Relaxed point defects in LaPr3Ga4O12 (Pm)

Each is one defect in a periodic cell, named by the atoms that it adds and removes. Nearby atoms may have rearranged, and its site needn't be the most stable one. Unless it was free, the lattice is the bulk crystal's, which may come from another functional.

O in place of one La atom (Ga16La3O49Pr12, charge -2, atomic moments summing to 0.9 μB), loosely relaxed in r2SCAN:
80
Lattice="-10.9791 0 0.0022 -5.4865 7.7648 -5.5011 -5.4865 -7.7648 -5.5011" pbc="T T T"
O -14.973 -1.681 -9.567
O -14.991 1.633 -9.571
O -20.359 -1.775 -9.531
O -20.318 1.729 -9.513
Ga -11.025 -1.891 -8.53
O -16.968 -0.02 -8.473
Ga -11.031 1.891 -8.503
Ga -16.523 -1.984 -8.402
Ga -16.523 1.933 -8.405
Pr -13.75 0 -8.291
O -11.401 -0.001 -8.305
Pr -8.365 -0.038 -8.255
O -18.044 -2.322 -7.207
O -12.552 -2.274 -7.209
O -18.055 2.272 -7.22
O -12.551 2.277 -7.202
O -15.319 -1.659 -6.862
O -9.799 -1.686 -6.888
O -15.31 1.632 -6.87
O -9.813 1.651 -6.842
O -16.174 -6.629 -5.875
Pr -11.028 -3.866 -5.904
Pr -11.055 3.891 -5.934
Pr -16.565 3.957 -5.878
Pr -16.624 -3.978 -5.815
O -13.386 -0.008 -5.803
O -7.871 -0.015 -5.769
Ga -13.78 -1.971 -5.687
Ga -8.273 -1.966 -5.679
Ga -13.771 1.934 -5.683
Ga -8.27 1.938 -5.666
Ga -13.668 -5.862 -5.588
Ga -8.245 -5.859 -5.627
O -14.231 -3.945 -5.619
O -8.683 -3.903 -5.583
La -11.007 -0.033 -5.598
O -14.199 3.863 -5.603
O -8.687 3.874 -5.586
Ga -8.223 5.847 -5.644
Ga -13.827 5.861 -5.646
La -16.455 -0.006 -5.517
La -10.909 7.732 -5.476
O -12.168 -5.475 -4.482
O -12.25 -2.306 -4.483
O -6.741 -2.263 -4.464
O -12.226 2.302 -4.516
O -6.7 2.255 -4.498
O -12.21 5.46 -4.47
O -6.806 5.425 -4.408
O -6.882 -5.409 -4.327
O -9.5 -1.653 -4.17
O -14.938 -1.634 -4.104
O -14.923 1.606 -4.083
O -9.427 1.622 -4.035
O -11.473 0.005 -3.15
Pr -13.718 -3.873 -3.115
Pr -13.767 3.875 -3.135
Pr -8.232 3.869 -3.113
Pr -8.295 -3.854 -3.042
O -5.935 -0.014 -2.993
Ga -11.098 1.924 -3.025
O -5.107 -3.899 -2.881
Ga -5.513 -1.963 -2.937
Ga -11.031 -1.899 -2.899
Ga -5.54 1.931 -2.927
O -10.664 -3.885 -2.839
O -10.603 3.815 -2.779
O -5.16 3.866 -2.849
Pr -8.307 -0.107 -2.725
Pr -2.817 -0.01 -2.637
O -12.603 2.226 -1.757
O -7.029 -2.26 -1.705
O -12.575 -2.234 -1.727
O -7.141 2.213 -1.734
O -9.694 -1.748 -1.501
O -4.322 -1.694 -1.372
O -9.806 1.475 -1.399
O -4.37 1.674 -1.353
O -7.814 -0.006 -0.216
O -2.61 -0.005 -0.203

O in place of one La atom (Ga16La3O49Pr12, charge -4, atomic moments summing to 0.9 μB), loosely relaxed in r2SCAN:
80
Lattice="-10.9791 0 0.0022 -5.4865 7.7648 -5.5011 -5.4865 -7.7648 -5.5011" pbc="T T T"
O -14.956 -1.655 -9.551
O -14.959 1.661 -9.556
O -20.345 -1.749 -9.518
O -20.361 1.758 -9.547
Ga -11.014 -1.917 -8.513
O -16.953 0.006 -8.473
Ga -11.016 1.93 -8.513
Ga -16.524 -1.935 -8.411
Ga -16.532 1.946 -8.424
Pr -13.73 0.009 -8.313
O -11.4 0.006 -8.322
Pr -8.388 0.012 -8.285
O -18.036 -2.279 -7.189
O -12.55 -2.272 -7.218
O -18.055 2.284 -7.206
O -12.56 2.302 -7.225
O -15.033 5.446 -6.988
O -9.795 -1.661 -6.868
O -9.796 1.667 -6.888
O -15.32 -1.655 -6.848
O -15.333 1.696 -6.848
Pr -16.534 -3.942 -5.88
O -13.419 0.021 -5.874
Pr -16.548 3.919 -5.9
Pr -11.036 3.891 -5.883
Pr -11.068 -3.873 -5.833
O -7.845 0.005 -5.806
Ga -13.829 -5.873 -5.654
Ga -13.749 -1.918 -5.665
Ga -8.273 -1.927 -5.654
Ga -8.271 1.945 -5.672
Ga -8.209 -5.834 -5.61
O -14.15 -3.839 -5.568
La -11.018 0.007 -5.627
Ga -13.746 1.944 -5.647
Ga -13.791 5.833 -5.625
Ga -8.201 5.838 -5.609
O -8.701 -3.861 -5.537
La -5.462 0.003 -5.472
O -8.674 3.874 -5.536
La -10.946 7.759 -5.498
O -14.174 3.796 -5.419
O -12.234 -5.559 -4.506
O -12.22 -2.241 -4.486
O -6.717 -2.231 -4.463
O -12.206 2.36 -4.498
O -12.205 5.538 -4.484
O -6.78 -5.386 -4.405
O -6.725 2.202 -4.444
O -6.777 5.378 -4.398
O -9.486 1.599 -4.155
O -14.931 -1.596 -4.08
O -9.482 -1.552 -4.101
O -14.938 1.566 -4.063
O -11.722 0.111 -3.381
Pr -13.66 -3.863 -3.153
Pr -8.343 -3.81 -3.051
Pr -13.71 3.883 -3.091
O -10.756 -3.908 -2.987
Pr -8.303 3.823 -3.03
O -5.057 -3.876 -2.856
Ga -5.513 -1.97 -2.909
O -5.883 -0.011 -2.893
Ga -11.059 1.892 -2.935
Ga -5.511 1.96 -2.899
O -10.687 3.914 -2.896
Ga -11.03 -1.701 -2.808
O -5.098 3.873 -2.815
Pr -8.348 0.059 -2.666
Pr -2.883 -0.001 -2.576
O -6.977 -2.298 -1.677
O -12.58 -2.236 -1.717
O -12.563 2.252 -1.697
O -7.018 2.255 -1.687
O -9.646 1.992 -1.563
O -10.352 -0.414 -1.49
O -4.308 -1.693 -1.319
O -4.314 1.69 -1.32
O -7.847 -0.018 -0.246
O -2.598 0.003 -0.133

O in place of one Pr atom (Ga16La4O49Pr11, charge +1, atomic moments summing to 1.7 μB), loosely relaxed in r2SCAN:
80
Lattice="-10.9791 0 0.0022 -5.4865 7.7648 -5.5011 -5.4865 -7.7648 -5.5011" pbc="T T T"
O -14.962 -1.645 -9.611
O -14.962 1.641 -9.61
O -20.309 -1.131 -9.5
O -20.31 1.13 -9.501
O -19.784 0 -8.912
Ga -16.543 -1.985 -8.418
O -16.747 -0.001 -8.446
O -11.519 -0.001 -8.372
Ga -16.544 1.982 -8.418
Ga -11.113 -1.895 -8.305
Ga -11.113 1.892 -8.306
Pr -13.86 -0.002 -8.161
O -17.994 -2.296 -7.167
O -12.643 -2.315 -7.202
O -17.996 2.295 -7.169
O -12.645 2.312 -7.203
O -15.304 -1.649 -6.864
O -15.305 1.646 -6.863
O -9.942 -1.769 -6.765
O -9.944 1.766 -6.764
Pr -11.024 -3.867 -5.873
Pr -11.024 3.864 -5.874
Ga -13.634 -5.851 -5.785
Pr -16.557 -3.876 -5.833
Ga -8.285 -1.886 -5.763
Ga -8.285 1.885 -5.763
Pr -16.557 3.872 -5.835
Ga -13.634 5.849 -5.786
Ga -8.279 -5.819 -5.686
O -13.362 -0.001 -5.711
Ga -8.279 5.816 -5.686
O -8.632 -3.902 -5.605
Ga -13.777 -1.978 -5.642
Ga -13.777 1.976 -5.642
O -8.633 3.899 -5.605
O -14.205 -3.992 -5.469
La -10.953 -0.001 -5.505
O -7.936 -0.001 -5.518
La -5.57 -0.002 -5.532
O -14.205 3.99 -5.468
O -6.66 -5.608 -4.475
O -12.216 -5.533 -4.48
O -6.749 -2.261 -4.464
O -6.748 2.26 -4.465
O -12.216 5.53 -4.479
O -6.661 5.604 -4.475
O -12.241 -2.284 -4.449
O -12.24 2.282 -4.449
O -14.964 -1.663 -4.129
O -9.471 -1.692 -4.076
O -14.962 1.662 -4.127
O -9.47 1.69 -4.075
Pr -8.258 -3.859 -3.174
Pr -8.258 3.857 -3.174
Pr -13.675 -3.883 -3.059
Pr -13.673 3.881 -3.059
O -5.072 -3.993 -2.961
Ga -5.514 -1.979 -2.967
O -5.887 -0.001 -2.992
Ga -5.514 1.977 -2.967
O -5.072 3.99 -2.962
Ga -11.008 -1.951 -2.922
O -11.418 -0.001 -2.931
Pr -8.273 -0.001 -2.891
Ga -11.008 1.949 -2.922
O -10.617 -3.88 -2.837
Pr -2.859 -0.002 -2.811
O -10.617 3.877 -2.836
O -7.007 -2.355 -1.76
O -7.008 2.352 -1.761
O -12.522 -2.217 -1.691
O -12.524 2.214 -1.692
O -4.318 -1.709 -1.414
O -4.319 1.708 -1.413
O -9.791 -1.641 -1.297
O -9.792 1.638 -1.297
O -7.746 -0.001 -0.471
O -2.517 -0.001 -0.307
La -11.142 -0.002 -0.182
La -5.429 -0.001 -0.055

O in place of one Pr atom (Ga16La4O49Pr11, charge -1), loosely relaxed in r2SCAN:
80
Lattice="-10.9791 0 0.0022 -5.4865 7.7648 -5.5011 -5.4865 -7.7648 -5.5011" pbc="T T T"
La -16.417 -0.002 -10.935
O -14.895 -1.719 -9.593
O -20.377 -1.205 -9.569
O -20.376 1.203 -9.569
O -14.893 1.716 -9.592
O -19.797 -0.001 -8.947
Ga -16.548 -1.921 -8.408
O -16.595 -0.002 -8.449
O -11.573 -0.001 -8.405
Ga -16.548 1.917 -8.408
Ga -11.064 -1.865 -8.347
Ga -11.064 1.863 -8.347
Pr -13.936 -0.002 -8.145
O -17.983 -2.294 -7.158
O -12.622 -2.318 -7.213
O -17.985 2.291 -7.161
O -12.623 2.316 -7.214
O -9.952 -1.761 -6.761
O -15.298 -1.709 -6.809
O -15.298 1.707 -6.808
O -9.954 1.758 -6.758
Pr -16.547 -3.873 -5.851
Pr -11.034 -3.88 -5.893
Pr -16.55 3.866 -5.854
Pr -11.035 3.882 -5.894
Ga -8.29 -1.883 -5.773
Ga -8.29 1.879 -5.774
Ga -13.669 -5.888 -5.732
Ga -8.276 -5.807 -5.679
O -13.374 -0.001 -5.71
Ga -8.277 5.802 -5.678
Ga -13.668 5.884 -5.731
O -8.639 -3.876 -5.627
Ga -13.766 -1.987 -5.638
La -5.569 0 -5.572
Ga -13.766 1.985 -5.637
O -8.639 3.872 -5.626
O -14.201 -4.005 -5.463
La -10.974 -0.003 -5.528
O -7.923 -0.002 -5.514
O -14.204 4.003 -5.463
O -6.647 -5.569 -4.5
O -12.189 -5.537 -4.486
O -12.229 -2.303 -4.464
O -6.744 -2.267 -4.465
O -12.226 2.301 -4.465
O -6.742 2.266 -4.466
O -12.191 5.535 -4.484
O -6.647 5.566 -4.501
O -14.942 -1.676 -4.096
O -9.471 -1.682 -4.081
O -14.939 1.675 -4.094
O -9.471 1.681 -4.081
Pr -8.265 -3.878 -3.18
Pr -8.266 3.876 -3.179
Pr -13.662 -3.916 -3.067
Pr -13.661 3.914 -3.068
Ga -5.519 -1.976 -2.954
O -11.452 -0.002 -2.972
O -5.889 -0.001 -3.039
Ga -5.518 1.973 -2.955
O -5.06 -3.978 -2.927
Ga -11.011 -1.949 -2.923
Pr -8.267 0 -2.869
Ga -11.011 1.946 -2.922
O -5.06 3.976 -2.928
O -10.63 -3.884 -2.831
Pr -2.881 -0.001 -2.773
O -10.63 3.88 -2.83
O -7.035 -2.345 -1.756
O -7.035 2.343 -1.756
O -12.553 -2.222 -1.714
O -12.556 2.221 -1.717
O -4.345 -1.679 -1.377
O -4.348 1.678 -1.375
O -9.807 -1.63 -1.325
O -9.808 1.627 -1.324
O -7.736 -0.002 -0.494
O -2.502 -0.002 -0.286
La -0.145 0.002 -0.13

O in place of one Pr atom (Ga16La4O49Pr11, charge -3), loosely relaxed in r2SCAN:
80
Lattice="-10.9791 0 0.0022 -5.4865 7.7648 -5.5011 -5.4865 -7.7648 -5.5011" pbc="T T T"
La -21.869 -0.001 -10.958
La -16.648 -0.001 -10.839
O -15.012 -1.608 -9.574
O -15.013 1.605 -9.575
O -18.195 0 -8.969
O -11.428 -0.002 -8.457
Ga -16.544 -2.018 -8.373
Ga -10.963 -1.913 -8.417
Ga -10.963 1.91 -8.416
Ga -16.544 2.014 -8.376
O -16.874 -0.003 -8.279
Pr -13.789 0.001 -8.233
O -12.555 -2.249 -7.232
O -12.556 2.248 -7.233
O -17.96 -2.414 -7.125
O -17.96 2.411 -7.128
O -15.28 -1.598 -6.864
O -15.282 1.597 -6.863
O -9.88 -1.793 -6.814
O -9.881 1.791 -6.812
Pr -11.061 -3.866 -5.899
Pr -11.061 3.865 -5.9
Pr -16.545 -3.977 -5.795
Ga -8.263 -1.914 -5.761
O -13.309 -0.001 -5.761
Ga -8.262 1.912 -5.762
Pr -16.544 3.973 -5.795
Ga -13.773 -5.838 -5.658
Ga -8.32 -5.84 -5.654
Ga -13.759 -1.935 -5.665
Ga -13.759 1.933 -5.665
Ga -13.774 5.835 -5.658
Ga -8.321 5.838 -5.654
O -14.171 -3.859 -5.643
O -8.707 -3.913 -5.567
La -10.906 -0.001 -5.603
O -14.172 3.856 -5.643
O -8.705 3.91 -5.568
O -7.909 -0.001 -5.543
La -5.561 0 -5.532
O -12.214 -5.404 -4.472
O -12.243 -2.311 -4.465
O -6.748 -2.29 -4.458
O -12.242 2.309 -4.464
O -6.745 2.288 -4.46
O -12.215 5.403 -4.47
O -6.81 -5.522 -4.426
O -6.811 5.519 -4.427
O -15.114 -5.946 -4.277
O -15.115 5.943 -4.277
O -9.497 -1.67 -4.139
O -14.951 -1.621 -4.092
O -14.949 1.619 -4.092
O -9.495 1.669 -4.139
Pr -13.735 -3.936 -3.121
Pr -8.232 -3.873 -3.113
O -11.469 -0.001 -3.062
Pr -13.733 3.934 -3.12
Pr -8.23 3.868 -3.114
O -5.973 -0.001 -3.022
O -5.136 -3.851 -2.859
Ga -11.049 -1.94 -2.944
Ga -5.541 -1.924 -2.916
Ga -11.047 1.938 -2.945
Ga -5.541 1.922 -2.916
O -5.134 3.848 -2.857
O -10.583 -3.863 -2.8
Pr -8.355 0 -2.828
O -10.581 3.861 -2.799
Pr -2.851 -0.002 -2.684
O -7.081 -2.266 -1.711
O -12.604 -2.24 -1.728
O -12.604 2.237 -1.729
O -7.082 2.264 -1.712
O -9.834 -1.628 -1.435
O -9.836 1.625 -1.434
O -4.376 -1.591 -1.334
O -4.377 1.589 -1.333
O -7.983 -0.001 -0.438
O -2.364 -0.001 -0.212

O in place of one Pr atom (Ga16La4O49Pr11, charge -5), loosely relaxed in r2SCAN:
80
Lattice="-10.9791 0 0.0022 -5.4865 7.7648 -5.5011 -5.4865 -7.7648 -5.5011" pbc="T T T"
La -16.551 -0.003 -10.967
La -21.841 0.001 -10.908
O -20.571 -1.753 -9.72
O -20.568 1.75 -9.718
O -14.97 -1.677 -9.633
O -14.969 1.674 -9.633
O -16.659 -0.001 -8.473
Ga -11.004 -1.953 -8.421
Ga -16.561 -1.916 -8.405
O -11.498 -0.001 -8.441
Ga -16.561 1.914 -8.405
Ga -11.004 1.95 -8.422
Pr -13.899 -0.001 -8.255
O -12.654 -2.304 -7.326
O -12.655 2.3 -7.326
O -17.984 -2.346 -7.163
O -17.986 2.345 -7.165
O -15.303 -1.709 -6.857
O -8.856 0 -6.872
O -15.304 1.708 -6.856
O -10.067 -2.043 -6.77
O -10.071 2.041 -6.769
Pr -11.005 -3.968 -5.898
Pr -16.561 -3.936 -5.887
Ga -8.275 -1.558 -5.938
O -13.39 -0.001 -5.852
Ga -8.276 1.558 -5.938
Pr -16.56 3.931 -5.887
Pr -11.005 3.969 -5.899
La -10.926 -0.003 -5.772
Ga -13.788 -5.842 -5.662
Ga -8.264 -5.828 -5.686
Ga -13.723 -1.992 -5.716
Ga -13.723 1.99 -5.715
Ga -13.788 5.839 -5.662
Ga -8.265 5.826 -5.686
O -14.185 -3.903 -5.585
O -8.642 -3.946 -5.649
O -14.185 3.9 -5.585
O -8.641 3.942 -5.649
La -16.3 0.001 -5.473
O -7.448 0 -4.987
O -12.251 -5.542 -4.462
O -6.738 -5.526 -4.489
O -6.658 -2.358 -4.482
O -12.22 -2.347 -4.529
O -12.218 2.345 -4.53
O -6.656 2.357 -4.481
O -12.253 5.539 -4.46
O -6.739 5.523 -4.488
O -9.438 -1.632 -4.189
O -9.437 1.631 -4.188
O -14.869 -1.616 -4.094
O -14.866 1.613 -4.092
Pr -8.229 -3.816 -3.262
Pr -8.229 3.812 -3.262
Pr -13.735 -3.952 -3.103
O -11.469 -0.001 -3.142
Pr -13.735 3.951 -3.102
Ga -11.016 -1.918 -3.025
Ga -5.519 -1.933 -2.967
Ga -11.016 1.916 -3.025
Ga -5.518 1.931 -2.967
O -10.613 -3.871 -2.898
O -5.104 -3.816 -2.883
O -5.839 -0.001 -2.867
O -5.102 3.813 -2.881
O -10.614 3.868 -2.896
Pr -8.289 -0.001 -2.796
Pr -2.811 -0.002 -2.683
O -12.569 -2.22 -1.791
O -12.572 2.217 -1.793
O -7.078 -2.236 -1.729
O -7.079 2.233 -1.729
O -9.821 -1.611 -1.454
O -9.822 1.608 -1.454
O -4.327 -1.599 -1.354
O -4.328 1.595 -1.353
O -7.924 -0.002 -0.331
O -2.343 -0.001 -0.224

O in place of one Pr atom (Ga16La4O49Pr11, charge -2, atomic moments summing to 0.9 μB), loosely relaxed in r2SCAN:
80
Lattice="-10.9791 0 0.0022 -5.4865 7.7648 -5.5011 -5.4865 -7.7648 -5.5011" pbc="T T T"
La -21.879 -0.001 -10.954
La -16.583 -0.008 -10.963
O -15.052 -1.563 -9.596
O -15.062 1.552 -9.593
O -18.376 0.018 -8.723
Ga -16.509 -2.083 -8.391
Ga -10.957 -1.915 -8.407
O -11.406 -0.002 -8.432
Ga -10.958 1.911 -8.408
Ga -16.509 2.083 -8.381
O -17.084 -0.003 -8.269
Pr -13.766 -0.003 -8.249
O -12.561 -2.245 -7.23
O -12.561 2.242 -7.23
O -17.956 -2.421 -7.137
O -17.953 2.428 -7.132
O -15.302 -1.567 -6.905
O -15.299 1.568 -6.902
O -9.88 -1.814 -6.803
O -9.881 1.809 -6.803
Pr -11.066 -3.869 -5.882
Pr -11.064 3.865 -5.884
Pr -16.544 -3.99 -5.797
Ga -8.261 -1.917 -5.756
O -13.318 -0.001 -5.757
Ga -8.259 1.913 -5.758
Pr -16.542 3.988 -5.795
Ga -13.78 -5.843 -5.671
Ga -8.311 -5.845 -5.662
Ga -13.762 -1.935 -5.675
Ga -13.762 1.933 -5.675
Ga -13.777 5.842 -5.668
Ga -8.308 5.84 -5.662
O -14.167 -3.861 -5.644
O -8.706 -3.93 -5.563
La -10.9 -0.004 -5.594
O -7.899 -0.001 -5.552
O -14.165 3.86 -5.644
O -8.704 3.925 -5.566
La -5.55 0.002 -5.508
O -12.255 -2.318 -4.456
O -6.74 -2.287 -4.467
O -12.252 2.314 -4.458
O -6.74 2.285 -4.465
O -12.224 5.481 -4.451
O -12.229 -5.494 -4.445
O -6.814 -5.537 -4.419
O -6.81 5.534 -4.42
O -15.102 -5.959 -4.264
O -15.097 5.96 -4.259
O -9.487 -1.663 -4.142
O -14.956 -1.618 -4.112
O -14.954 1.617 -4.11
O -9.486 1.661 -4.143
Pr -13.75 -3.932 -3.121
Pr -8.202 -3.851 -3.113
O -11.465 -0.001 -3.069
Pr -13.747 3.928 -3.123
Pr -8.204 3.852 -3.116
Ga -11.039 -1.927 -2.951
O -5.967 -0.001 -3
Ga -11.039 1.925 -2.952
O -5.143 -3.852 -2.861
Ga -5.533 -1.929 -2.928
Ga -5.533 1.927 -2.926
O -5.141 3.849 -2.859
O -10.557 -3.839 -2.819
Pr -8.354 -0.002 -2.829
O -10.558 3.838 -2.818
Pr -2.832 -0.001 -2.708
O -7.058 -2.264 -1.699
O -12.588 -2.241 -1.728
O -12.589 2.239 -1.728
O -7.06 2.264 -1.699
O -9.827 -1.618 -1.427
O -4.355 -1.59 -1.356
O -9.828 1.616 -1.429
O -4.359 1.585 -1.352
O -7.936 0 -0.417
O -2.362 -0.002 -0.222

O in place of one Pr atom (Ga16La4O49Pr11, charge -4, atomic moments summing to 0.9 μB), loosely relaxed in r2SCAN:
80
Lattice="-10.9791 0 0.0022 -5.4865 7.7648 -5.5011 -5.4865 -7.7648 -5.5011" pbc="T T T"
La -16.53 -0.001 -10.953
La -10.889 -0.001 -10.897
O -20.566 -1.755 -9.72
O -20.564 1.751 -9.719
O -14.958 -1.695 -9.64
O -14.956 1.693 -9.639
O -16.642 -0.001 -8.478
Ga -16.556 -1.924 -8.417
Ga -11.002 -1.949 -8.43
O -11.466 -0.001 -8.42
Ga -16.556 1.922 -8.416
Ga -11.002 1.947 -8.43
Pr -13.887 -0.002 -8.274
O -12.619 -2.299 -7.304
O -12.622 2.296 -7.306
O -17.965 -2.378 -7.172
O -17.966 2.377 -7.172
O -15.284 -1.695 -6.876
O -15.285 1.693 -6.874
O -10.026 -1.957 -6.784
O -8.534 0 -6.777
O -10.029 1.955 -6.783
Pr -16.535 -3.947 -5.878
Pr -11.033 -3.941 -5.913
Pr -16.535 3.945 -5.878
Pr -11.033 3.94 -5.913
Ga -8.26 -1.783 -5.838
O -13.353 -0.001 -5.839
Ga -8.261 1.781 -5.838
Ga -13.783 -5.846 -5.66
Ga -8.274 -5.822 -5.698
Ga -13.729 -1.979 -5.712
La -10.899 -0.001 -5.705
Ga -13.729 1.977 -5.712
Ga -13.783 5.843 -5.66
Ga -8.274 5.819 -5.698
O -14.168 -3.901 -5.612
O -8.658 -3.906 -5.649
O -14.169 3.898 -5.611
O -8.658 3.903 -5.649
La -16.36 -0.002 -5.545
O -7.539 -0.002 -5.026
O -12.236 -5.533 -4.477
O -6.753 -5.524 -4.492
O -6.702 -2.37 -4.498
O -12.229 -2.336 -4.52
O -12.228 2.334 -4.521
O -6.702 2.367 -4.499
O -12.237 5.531 -4.476
O -6.755 5.521 -4.492
O -9.458 -1.645 -4.173
O -9.456 1.643 -4.171
O -14.912 -1.609 -4.126
O -14.912 1.606 -4.125
Pr -8.242 -3.848 -3.216
Pr -8.243 3.848 -3.216
Pr -13.732 -3.952 -3.133
O -11.47 -0.001 -3.143
Pr -13.732 3.95 -3.132
Ga -11.028 -1.929 -3.006
Ga -5.536 -1.929 -2.977
Ga -11.028 1.926 -3.007
Ga -5.536 1.926 -2.976
O -10.611 -3.87 -2.885
O -5.116 -3.825 -2.888
O -5.89 -0.001 -2.94
O -5.115 3.821 -2.888
O -10.611 3.867 -2.884
Pr -8.333 -0.002 -2.778
Pr -2.836 -0.001 -2.708
O -12.584 -2.226 -1.785
O -12.585 2.223 -1.786
O -7.086 -2.236 -1.74
O -7.088 2.233 -1.741
O -9.834 -1.608 -1.438
O -4.338 -1.607 -1.37
O -9.836 1.605 -1.437
O -4.339 1.605 -1.369
O -7.918 -0.001 -0.33
O -2.359 -0.001 -0.236

O in place of one Ga atom (Ga15La4O49Pr12, charge +1, atomic moments summing to 1.8 μB), loosely relaxed in r2SCAN:
80
Lattice="-10.9791 0 0.0022 -5.4865 7.7648 -5.5011 -5.4865 -7.7648 -5.5011" pbc="T T T"
O -14.765 1.612 -9.68
O -20.432 -1.642 -9.596
O -14.98 -1.567 -9.596
O -20.415 1.634 -9.612
O -16.892 1.664 -8.752
O -17.054 0.245 -8.644
Ga -16.442 -2.116 -8.456
O -11.427 -0.011 -8.498
Ga -11.041 -1.959 -8.447
Ga -11.035 1.939 -8.449
Pr -8.447 -0.001 -8.177
Pr -13.835 0.049 -8.144
O -18.006 -2.172 -7.28
O -12.565 -2.234 -7.202
O -12.57 2.234 -7.238
O -7.271 2.352 -7.141
O -15.324 -1.594 -6.905
O -9.816 -1.65 -6.875
O -9.866 1.625 -6.859
O -15.249 1.628 -6.769
Pr -16.534 3.781 -6.051
Pr -11.103 3.858 -5.927
Ga -8.211 -5.783 -5.77
Pr -16.549 -3.865 -5.826
Pr -11.01 -3.824 -5.817
O -7.873 0.009 -5.757
Ga -13.871 -5.885 -5.73
Ga -13.774 -1.952 -5.676
Ga -8.254 -1.924 -5.672
O -13.381 -0.014 -5.662
Ga -13.757 5.824 -5.662
O -14.14 -3.935 -5.567
O -8.649 -3.855 -5.64
Ga -8.341 1.924 -5.592
Ga -13.762 1.954 -5.627
O -14.151 3.903 -5.581
Ga -8.274 5.792 -5.649
La -11.014 -0.008 -5.489
La -16.457 0.059 -5.493
O -8.74 3.876 -5.536
La -5.532 7.695 -5.517
O -6.703 -5.523 -4.514
O -6.752 -2.259 -4.475
O -12.261 -2.249 -4.47
O -12.206 2.284 -4.472
O -12.168 5.519 -4.467
O -6.721 5.451 -4.492
O -12.127 -5.61 -4.407
O -6.734 2.25 -4.435
O -9.48 -1.599 -4.153
O -14.989 -1.67 -4.14
O -9.467 1.586 -4.081
O -14.935 1.675 -4.043
Pr -8.323 -3.922 -3.114
Pr -13.735 -3.831 -3.112
Pr -13.767 3.905 -3.116
Pr -8.134 3.863 -3.101
Ga -5.555 -1.972 -2.951
O -11.466 -0.005 -2.987
O -5.122 -3.903 -2.883
O -10.614 -3.762 -2.918
Ga -11.02 -1.915 -2.934
O -5.913 -0.006 -2.938
Ga -11.016 1.932 -2.93
Ga -5.517 1.956 -2.899
Pr -8.306 -0.056 -2.754
Pr -2.845 -0.027 -2.775
O -10.511 3.829 -2.783
O -5.148 3.89 -2.769
O -7.069 -2.274 -1.724
O -12.57 -2.23 -1.704
O -12.533 2.306 -1.748
O -7.028 2.258 -1.599
O -4.307 -1.699 -1.404
O -9.791 -1.625 -1.379
O -9.843 1.559 -1.388
O -4.299 1.648 -1.377
O -7.861 -0.008 -0.263
O -2.433 -0.002 -0.266
La -5.457 -0.038 -0.123

O in place of one Ga atom (Ga15La4O49Pr12, charge -1), loosely relaxed in r2SCAN:
80
Lattice="-10.9791 0 0.0022 -5.4865 7.7648 -5.5011 -5.4865 -7.7648 -5.5011" pbc="T T T"
La -11.022 -0.046 -10.951
La -16.341 0.01 -10.889
O -14.863 1.669 -9.711
O -14.845 -1.753 -9.614
O -20.41 -1.66 -9.576
O -20.43 1.563 -9.558
O -17.518 1.812 -8.59
O -16.757 -0.263 -8.501
O -11.519 -0.04 -8.474
Ga -16.457 -2.084 -8.436
Ga -11.027 -1.955 -8.422
Ga -11.016 1.89 -8.432
Pr -19.162 -0.105 -8.301
Pr -14.001 0.108 -8.196
O -18.128 2.467 -7.366
O -18.048 -2.327 -7.226
O -12.53 -2.312 -7.194
O -12.559 2.233 -7.233
O -9.8 -1.652 -6.87
O -15.278 -1.695 -6.835
O -9.848 1.627 -6.847
O -15.259 1.681 -6.747
Pr -16.473 3.834 -6.077
Pr -16.592 -3.869 -5.851
O -7.796 0.049 -5.89
Pr -11.081 3.878 -5.928
Pr -10.976 -3.848 -5.777
Ga -13.864 -5.825 -5.651
Ga -8.236 -5.83 -5.684
Ga -13.75 -1.963 -5.701
Ga -8.247 -1.908 -5.674
O -13.398 -0.011 -5.714
O -8.664 3.828 -5.697
Ga -13.731 5.826 -5.651
Ga -8.223 5.781 -5.675
O -8.635 -3.855 -5.59
La -11.032 -0.009 -5.557
Ga -8.344 1.898 -5.628
Ga -13.747 1.952 -5.638
O -14.15 3.904 -5.605
O -14.229 -3.902 -5.536
La -16.4 0.036 -5.525
O -6.663 -5.545 -4.516
O -12.235 -2.217 -4.494
O -6.732 -2.221 -4.485
O -12.185 2.271 -4.485
O -6.707 2.27 -4.547
O -12.207 5.406 -4.475
O -6.652 5.423 -4.529
O -12.38 -5.244 -4.323
O -9.437 -1.496 -4.165
O -14.967 -1.625 -4.087
O -9.42 1.611 -4.065
O -14.907 1.678 -4.036
Pr -8.132 3.887 -3.155
Pr -8.285 -3.955 -3.134
Pr -13.87 -3.656 -3.101
Pr -13.762 3.86 -3.122
Ga -10.986 -1.866 -2.951
O -11.447 0.023 -3.011
O -5.95 0.034 -3.002
O -5.199 -3.88 -2.872
O -10.532 -3.67 -2.909
Ga -5.585 -1.902 -2.93
Ga -11.005 1.933 -2.923
Ga -5.519 1.951 -2.902
O -10.521 3.823 -2.803
O -5.133 3.868 -2.77
Pr -8.298 -0.006 -2.654
Pr -2.836 0.011 -2.722
O -12.551 -2.196 -1.741
O -7.099 -2.232 -1.736
O -12.557 2.258 -1.736
O -7.059 2.264 -1.618
O -4.325 -1.686 -1.382
O -4.31 1.638 -1.375
O -9.768 -1.54 -1.338
O -9.828 1.56 -1.345
O -2.405 -0.038 -0.292
O -7.776 0.033 -0.098
